Relaxed surfaces of Hg3Te2S (Imm2)

Miller indices refer to the conventional cell with roughly a = 4.6 Å, b = 13.7 Å, c = 6.4 Å. A slab's termination, or an adsorbate's site, needn't be the most stable one. Unless it was free, the lattice is the bulk crystal's, which may come from another functional.

A (010) slab (6 Hg, 2 S and 4 Te atoms), relaxed in RPBE:
12
Lattice="4.6248 0 0 0 6.4929 0 0 0 25.8742" pbc="T T F"
Te 0 1.779 6.951
Hg 2.312 3.156 7.865
Hg 0 0.099 9.27
S 2.312 5.115 9.512
Te 0 1.821 11.687
Hg 2.312 3.583 11.726
Hg 0 0.336 14.148
Te 2.312 5.067 14.187
S 0 1.868 16.362
Hg 2.312 3.345 16.604
Hg 0 6.402 18.009
Te 2.312 5.025 18.923

A (010) slab with H added as an adsorbate (1 H, 12 Hg, 4 S and 8 Te atoms), relaxed in RPBE with the first 16 atoms held:
25
Lattice="4.6248 6.4929 0 -4.6248 6.4929 0 0 0 25.8742" pbc="T T F"
Te 0 1.779 5.701
Te 0 8.272 5.701
Hg -2.312 9.649 6.615
Hg 2.312 9.649 6.615
Hg 0 0.099 8.02
Hg 0 6.592 8.02
S -2.312 5.115 8.262
S 2.312 5.115 8.262
Te 0 1.821 10.437
Te 0 8.314 10.437
Hg -2.312 3.583 10.476
Hg 2.312 3.583 10.476
Hg 0 0.336 12.898
Te -2.312 5.067 12.937
Te 2.312 5.067 12.937
Hg 0 6.829 12.898
S 0 8.415 15.18
Hg -2.544 3.614 15.429
Hg 2.544 3.614 15.429
S 0 2.155 15.947
Hg 0 6.555 16.886
H 0 2.816 17.131
Hg 0 12.874 17.259
Te -2.233 5.082 17.891
Te 2.233 5.082 17.891

A (010) slab (12 Hg, 4 S and 8 Te atoms), relaxed in RPBE with the first 16 atoms held:
24
Lattice="4.6248 6.4929 0 -4.6248 6.4929 0 0 0 25.8742" pbc="T T F"
Te 0 1.779 5.701
Te 0 8.272 5.701
Hg -2.312 9.649 6.615
Hg 2.312 9.649 6.615
Hg 0 0.099 8.02
Hg 0 6.592 8.02
S -2.312 5.115 8.262
S 2.312 5.115 8.262
Te 0 1.821 10.437
Te 0 8.314 10.437
Hg -2.312 3.583 10.476
Hg 2.312 3.583 10.476
Hg 0 0.336 12.898
Te -2.312 5.067 12.937
Te 2.312 5.067 12.937
Hg 0 6.829 12.898
S 0 1.866 15.103
S 0 8.372 15.104
Hg -2.301 3.346 15.357
Hg 2.301 3.346 15.357
Hg 0 6.427 16.749
Hg 0 12.891 16.748
Te -2.305 5.034 17.667
Te 2.305 5.034 17.667

A (010) slab with C added as an adsorbate (1 C, 12 Hg, 4 S and 8 Te atoms), relaxed in RPBE with the first 16 atoms held:
25
Lattice="4.6248 6.4929 0 -4.6248 6.4929 0 0 0 25.8742" pbc="T T F"
Te 0 1.779 5.701
Te 0 8.272 5.701
Hg -2.312 9.649 6.615
Hg 2.312 9.649 6.615
Hg 0 0.099 8.02
Hg 0 6.592 8.02
S -2.312 5.115 8.262
S 2.312 5.115 8.262
Te 0 1.821 10.437
Te 0 8.314 10.437
Hg -2.312 3.583 10.476
Hg 2.312 3.583 10.476
Hg 0 0.336 12.898
Te -2.312 5.067 12.937
Te 2.312 5.067 12.937
Hg 0 6.829 12.898
S 0.528 2.128 15.141
S -0.371 8.016 15.272
Hg -1.509 10.303 15.504
Hg 1.892 8.588 15.62
C -0.738 2.647 16.022
Te 2.594 5.426 17.695
Hg -0.782 3.936 17.761
Hg 0.427 11.734 18.8
Te -1.717 5.308 19.864

A (010) slab (6 Hg, 2 S and 4 Te atoms), relaxed in r2SCAN+rVV10:
12
Lattice="4.4713 0 0 0 6.2707 0 0 0 25.471" pbc="T T F"
Te 0 1.713 6.916
Hg 2.236 3.007 7.917
Hg 0 0.049 9.147
S 2.236 4.966 9.465
Te 0 1.78 11.463
Hg 2.236 3.495 11.633
Hg 0 0.36 13.838
Te 2.236 4.915 14.008
S 0 1.83 16.006
Hg 2.236 3.184 16.324
Hg 0 6.143 17.554
Te 2.236 4.848 18.555

A (010) slab with Hg2Te2 beyond the crystal's formula (5 Hg, 1 S and 4 Te atoms), relaxed in r2SCAN+rVV10:
10
Lattice="4.4713 0 0 0 6.2707 0 0 0 23.6483" pbc="T T F"
Te 2.236 4.754 7.031
Hg 0 6.156 7.822
Hg 2.236 3.603 9.573
Te 0 1.861 9.703
Hg 0 0 11.824
S 2.236 4.923 11.824
Te 0 1.861 13.946
Hg 2.236 3.603 14.075
Hg 0 6.156 15.827
Te 2.236 4.754 16.617

A (010) slab with HgS beyond the crystal's formula (7 Hg, 3 S and 4 Te atoms), relaxed in r2SCAN+rVV10:
14
Lattice="4.4713 0 0 0 6.2707 0 0 0 27.7166" pbc="T T F"
S 2.236 4.983 6.977
Hg 0 5.974 7.687
Hg 2.236 3.341 8.841
Te 0 1.806 9.482
Te 2.236 4.853 11.519
Hg 0 0.183 11.993
S 0 1.879 13.858
Hg 2.236 3.302 13.858
Hg 0 0.183 15.724
Te 2.236 4.853 16.197
Te 0 1.806 18.235
Hg 2.236 3.341 18.876
Hg 0 5.974 20.03
S 2.236 4.983 20.739

A (010) slab with N added as an adsorbate (12 Hg, 1 N, 4 S and 8 Te atoms), relaxed in RPBE with the first 16 atoms held:
25
Lattice="4.6248 6.4929 0 -4.6248 6.4929 0 0 0 25.8742" pbc="T T F"
Te 0 1.779 5.701
Te 0 8.272 5.701
Hg -2.312 9.649 6.615
Hg 2.312 9.649 6.615
Hg 0 0.099 8.02
Hg 0 6.592 8.02
S -2.312 5.115 8.262
S 2.312 5.115 8.262
Te 0 1.821 10.437
Te 0 8.314 10.437
Hg -2.312 3.583 10.476
Hg 2.312 3.583 10.476
Hg 0 0.336 12.898
Te -2.312 5.067 12.937
Te 2.312 5.067 12.937
Hg 0 6.829 12.898
S 0.514 1.81 15.254
S -0.334 7.963 15.317
Hg -1.619 10.144 15.502
N -0.687 2.717 15.768
Hg 1.92 8.557 15.935
Hg -3.538 6.277 16.696
Te 2.476 5.356 17.62
Hg -0.166 4.798 17.753
Te -2.742 4.356 18.476

A (132) slab (15 Hg, 5 S and 10 Te atoms), relaxed in r2SCAN+rVV10 with the first 6 atoms held:
30
Lattice="7.7523 0 0 -0.0428 10.922 0 0 0 23.4485" pbc="T T F"
Hg 5.176 7.316 11.586
Te 7.725 2.691 11.677
Te 2.545 6.332 11.678
S 5.084 9.93 11.73
Hg 7.467 10.816 11.655
Hg 2.689 3.536 11.862
Te 2.516 6.251 6.897
Te 5.039 9.946 7.006
S 7.626 2.871 7.239
Hg 7.313 0.469 7.747
Hg 2.136 3.683 7.883
Hg 4.882 7.293 7.865
Hg 1.248 7.098 9.224
Hg 6.475 3.807 9.329
Te 1.205 9.923 9.431
S 6.496 6.361 9.528
Hg 3.957 10.596 9.495
Te 3.968 2.55 9.56
S 3.994 2.593 13.881
Te 6.456 6.304 13.884
Te 1.285 9.917 13.856
Hg 3.955 10.89 13.906
Hg 6.454 3.466 14.081
Hg 1.373 7.115 14.229
Hg 2.394 3.71 15.435
Hg 4.662 7.51 15.625
Hg 7.427 0.221 15.671
S 2.635 6.14 16.154
Te 4.921 10.118 16.424
Te 0.001 2.844 16.481

A (100) slab (15 Hg, 5 S and 10 Te atoms), relaxed in r2SCAN+rVV10:
30
Lattice="6.2707 0 0 0 13.4566 0 0 0 23.2026" pbc="T T F"
Te 1.7 2.163 6.821
Te 1.7 11.294 6.821
S 1.792 6.728 7.161
Hg 0.642 4.578 7.622
Hg 0.642 8.878 7.622
Hg 0.268 0 7.838
Hg 3.184 2.115 9.186
Hg 3.184 11.341 9.186
Te 4.728 4.493 9.343
Te 4.728 8.963 9.343
Hg 2.988 6.728 9.426
S 4.68 0 9.478
Hg 6.177 0 11.601
Te 1.664 2.208 11.601
Hg 0.129 4.583 11.601
S 1.589 6.728 11.601
Hg 0.129 8.874 11.601
Te 1.664 11.248 11.601
S 4.68 0 13.725
Hg 2.988 6.728 13.777
Te 4.728 4.493 13.859
Te 4.728 8.963 13.859
Hg 3.184 2.115 14.017
Hg 3.184 11.341 14.017
Hg 0.268 0 15.365
Hg 0.642 4.578 15.581
Hg 0.642 8.878 15.581
S 1.792 6.728 16.042
Te 1.7 2.163 16.382
Te 1.7 11.294 16.382

A (112) slab (15 Hg, 5 S and 10 Te atoms), relaxed in r2SCAN+rVV10 with the first 10 atoms held:
30
Lattice="7.7523 0 0 -2.6373 9.6503 0 0 0 26.0867" pbc="T T F"
Hg 2.582 6.923 11.229
S 3.779 9.248 11.392
Te -0.049 7.216 12.173
Hg -1.195 4.658 12.304
Te 3.841 5.153 13.013
Hg 2.336 2.786 13.067
Hg 6.509 0.733 13.751
S -0.047 3.057 13.913
Te 3.877 1.025 14.695
Hg 0.095 8.118 14.826
Te 5.496 0.1 6.829
Hg 0.993 7.999 7.615
Te -1.704 8.003 7.73
Hg 5.135 5.648 8.743
S 2.572 5.951 8.828
Hg 5.3 0.782 9.418
Hg 1.475 3.847 9.449
Te 6.469 3.491 9.724
Hg -1.622 8.916 10.406
Te 2.655 1.585 10.507
Te 5.12 8.546 15.522
Hg 3.845 5.903 15.687
S 1.268 6.341 16.275
Hg -0.201 3.781 16.387
Hg 3.858 2.156 17.288
Te 5.225 4.596 17.646
Hg 7.442 0.565 17.724
Hg 1.861 8.109 17.7
Te 1.339 2.602 18.419
S 5.176 0.348 18.864

A (143) slab (21 Hg, 7 S and 14 Te atoms), relaxed in r2SCAN+rVV10 with the first 15 atoms held:
42
Lattice="7.7523 0 0 -1.3323 14.7472 0 0 0 25.2622" pbc="T T F"
Hg 2.293 3.474 10.832
S -0.09 2.609 11.039
Hg 0.003 0.003 11.292
Te 3.792 13.792 11.532
Te 1.219 10.193 12.08
Hg 3.936 11.056 12.136
Hg 1.004 7.424 12.482
S 6.373 6.56 12.689
Hg 6.466 3.954 12.942
Te 3.835 2.995 13.182
Te -0.07 14.143 13.73
Hg 3.979 0.259 13.786
Hg -0.285 11.375 14.132
S 5.084 10.51 14.339
Hg 5.176 7.905 14.592
Te 3.595 12.988 6.833
S 1.037 9.738 7.602
Te 6.25 5.907 8.001
Hg 5.908 13.341 7.988
Hg 3.287 10.51 8.237
Te 3.62 2.474 8.495
Hg 0.724 7.434 8.48
Hg 2.694 14.58 9.062
Hg 6.082 3.439 9.305
S 0.057 13.552 9.366
Hg 0.071 10.95 9.67
Te 5.221 9.767 9.984
Te 2.444 6.264 10.351
Hg 5.219 6.878 10.42
Te 2.526 6.874 14.745
Te -0.063 2.959 15.291
Hg 2.454 4.144 15.451
Hg 3.349 11.877 15.698
S 3.786 14.336 15.947
Hg 0.784 8.322 16.29
Hg 6.219 14.692 16.251
Hg 6.136 4.714 16.632
Te 0.982 11.011 16.69
Te 6.101 7.378 17.2
S 3.837 3.938 17.569
Hg 2.995 1.722 17.731
Te 0.188 14.397 18.298

A (130) slab (30 Hg, 10 S and 20 Te atoms), relaxed in r2SCAN+rVV10:
60
Lattice="6.2707 0 0 0 19.0004 0 0 0 30.0936" pbc="T T F"
Hg 2.094 16.553 7.48
Te 2.006 1.755 8.446
Hg 0.247 18.792 8.534
Te 4.632 4.656 8.576
Hg 0.221 6.489 8.594
Te 5.423 11.643 8.674
Te 1.091 13.66 8.654
S 1.922 8.063 8.885
S 4.781 17.23 8.905
Hg 0.271 3.201 10.178
Hg 3.405 0.005 10.252
Hg 0.369 9.623 10.268
Hg 3.292 12.628 10.299
Hg 3.269 6.358 10.428
Hg 6.186 15.569 10.416
S 1.754 4.698 11.791
Te 1.707 17.305 11.774
Te 4.952 1.655 11.92
Te 4.813 8.173 11.909
S 4.657 14.205 11.951
Te 1.932 11.006 12.148
Hg 0.17 6.227 12.965
Hg 0.002 12.707 13.137
Hg 3.197 3.267 13.446
Hg 0.382 0.047 13.535
Hg 3.352 15.807 13.519
Hg 3.462 9.555 14.226
S 1.931 1.529 14.949
Te 4.802 4.994 14.982
Te 1.675 14.152 15.017
Te 1.667 7.724 15.111
S 5.067 11.188 15.145
Te 4.81 17.565 15.077
Hg 0.327 3.163 15.867
Hg 0.061 9.45 16.647
Hg 3.518 12.67 16.559
Hg 0.216 15.911 16.575
Hg 3.137 0.01 16.957
Hg 3.305 6.49 17.129
Te 5.068 1.711 17.946
S 1.521 17.513 18.142
Te 1.678 4.544 18.185
Te 1.816 11.063 18.174
S 4.89 8.02 18.303
Te 4.843 14.412 18.319
Hg 0.133 6.359 19.665
Hg 3.051 16.148 19.677
Hg 0.156 0.09 19.794
Hg 3.504 3.094 19.826
Hg 0.27 12.712 19.842
Hg 3.406 9.516 19.916
S 5.058 4.655 21.209
S 1.646 14.487 21.189
Te 2.287 1.075 21.42
Te 4.226 18.057 21.439
Hg 3.356 6.229 21.5
Te 1.496 8.061 21.517
Te 5.141 10.963 21.648
Hg 3.382 12.926 21.559
Hg 5.229 15.165 22.614

A (130) slab (42 Hg, 14 S and 28 Te atoms), relaxed in r2SCAN+rVV10:
84
Lattice="6.2707 0 0 0 19.0004 0 0 0 36.427" pbc="T T F"
Hg 2.127 16.578 7.496
Te 1.983 1.768 8.453
Hg 0.247 18.788 8.545
Te 4.63 4.633 8.556
Hg 0.21 6.476 8.597
Te 1.087 13.708 8.635
Te 5.423 11.681 8.663
S 1.929 8.035 8.888
S 4.798 17.217 8.939
Hg 3.426 0.023 10.221
Hg 0.248 3.197 10.205
Hg 0.444 9.684 10.226
Hg 3.298 12.68 10.286
Hg 3.231 6.279 10.431
Hg 6.245 15.572 10.479
S 1.726 4.682 11.82
Te 4.888 8.094 11.801
Te 1.752 17.329 11.798
Te 4.881 1.688 11.942
S 4.668 14.224 11.967
Te 1.892 11.106 12.139
Hg 0.222 6.249 13.105
Hg 6.2 12.721 13.295
Hg 0.281 0.024 13.463
Hg 3.078 3.247 13.537
Hg 3.4 15.829 13.544
Hg 3.527 9.472 13.898
S 1.754 1.551 14.981
Te 4.838 4.877 14.978
Te 1.648 14.24 15.033
Te 1.688 7.806 15.078
S 4.99 11.128 15.094
Te 4.902 17.515 15.159
Hg 0.162 3.014 16.29
Hg 3.351 12.524 16.45
Hg 0.099 9.524 16.63
Hg 3.147 0.131 16.68
Hg 0.349 15.973 16.819
Hg 3.361 6.438 16.915
Te 4.815 1.761 18.227
Te 1.679 4.643 18.2
S 4.954 7.921 18.199
Te 1.712 11.122 18.245
Te 4.848 14.282 18.182
S 1.819 17.484 18.228
Hg 0.226 18.967 19.512
Hg 3.485 9.431 19.608
Hg 0.011 6.273 19.747
Hg 3.234 15.88 19.797
Hg 0.216 12.88 19.977
Hg 3.298 3.39 20.137
Te 1.767 7.89 21.268
S 1.855 14.276 21.333
Te 4.823 17.598 21.349
Te 1.702 1.527 21.449
S 4.889 4.853 21.446
Te 4.784 11.164 21.394
Hg 0.392 15.932 22.529
Hg 6.214 3.157 22.89
Hg 0.265 9.575 22.883
Hg 3.416 6.38 22.964
Hg 3.065 12.683 23.132
Hg 3.358 0.154 23.322
Te 5.027 14.298 24.288
Te 1.746 4.716 24.485
S 1.532 11.181 24.46
S 4.861 1.722 24.607
Te 4.887 8.075 24.629
Te 1.753 17.31 24.626
Hg 3.11 9.832 25.948
Hg 0.096 0.125 25.996
Hg 0.162 12.724 26.141
Hg 3.383 3.207 26.222
Hg 0.291 6.381 26.206
Hg 3.579 15.721 26.201
S 1.663 8.187 27.488
S 5.065 17.37 27.539
Te 4.223 11.696 27.792
Te 2.288 13.723 27.764
Hg 3.346 18.928 27.83
Te 1.495 1.771 27.871
Hg 3.382 6.616 27.882
Te 5.118 4.636 27.974
Hg 5.262 8.826 28.931

A (143) slab (21 Hg, 7 S and 14 Te atoms), relaxed in r2SCAN+rVV10 with the first 16 atoms held:
42
Lattice="7.7523 0 0 -1.3323 14.7472 0 0 0 25.5711" pbc="T T F"
Te -0.027 3.347 10.979
Hg 2.689 4.21 11.035
Hg 7.51 0.578 11.38
S 3.794 14.461 11.588
Hg 3.887 11.855 11.841
Te 1.256 10.896 12.08
Te 6.436 7.297 12.629
Hg 1.4 8.16 12.685
Hg 6.22 4.529 13.03
S 3.837 3.664 13.238
Hg 3.93 1.059 13.491
Te 1.298 0.1 13.73
Te 5.146 11.248 14.279
Hg 0.11 12.111 14.335
Hg 4.931 8.479 14.68
S 2.548 7.615 14.888
Te 0.615 10.091 7.315
Te 4.407 13.715 7.374
Hg 2.716 11.724 7.531
S 6.579 6.83 8.376
Te 3.725 3.04 8.726
Hg 1.098 7.932 8.923
Hg 5.875 4.603 9.096
Hg 4.09 0.233 9.161
Hg -0.678 11.858 9.162
Te -0.029 14.475 9.215
S 4.901 10.732 9.816
Hg 5.478 8.381 9.939
Te 2.917 6.996 10.672
Hg 2.746 4.886 15.156
Te -0.07 4.184 15.473
Hg 3.333 12.52 15.831
Hg 0.224 1.438 15.898
Te 5.204 0.508 16.053
Hg 0.685 8.201 16.235
S 1.214 11.489 16.713
Hg 5.92 5.541 17.067
Te 6.111 8.311 17.422
Hg 3.439 2.044 17.467
Hg 0.491 13.533 17.585
Te 3.433 4.731 17.909
S 1.244 0.924 18.281

A (103) slab (18 Hg, 6 S and 12 Te atoms), relaxed in r2SCAN+rVV10 with the first 16 atoms held:
36
Lattice="10.0042 0 0 0.9539 9.9586 0 0 0 25.9782" pbc="T T F"
Te 6.973 3.309 10.917
Te 3.959 6.626 10.917
S 10.922 9.926 10.984
Hg 8.995 8.175 11.274
Hg 4.808 1.621 11.494
Hg 2.072 4.632 11.494
Te 9.971 6.033 12.811
Te 6.956 9.35 12.811
S 2.961 2.691 12.877
Hg 1.035 0.94 13.168
Hg 7.806 4.345 13.388
Hg 5.07 7.356 13.388
Te 9 2.116 14.704
Te 2.964 8.757 14.704
S 5.959 5.416 14.771
Hg 4.032 3.665 15.061
Te 8.596 0.593 7.141
Te 1.41 8.5 7.141
Hg 10.311 6.282 8.366
Hg 7.236 9.665 8.366
Te 3.916 0.885 8.883
Te 1.254 3.814 8.883
S 8.016 7.285 9.01
Hg 9.209 2.06 9.657
Hg 2.929 8.971 9.657
Hg 6.357 5.777 9.982
Hg 6.845 0.122 15.387
Hg 0.774 6.802 15.387
S 8.894 8.083 16.627
Hg 3.034 0.412 16.675
Hg 0.7 2.981 16.675
Te 5.301 1.844 16.899
Te 2.341 5.101 16.899
Hg 10.486 9.53 17.544
Hg 6.135 5.575 18.055
S 1.143 1.039 18.363
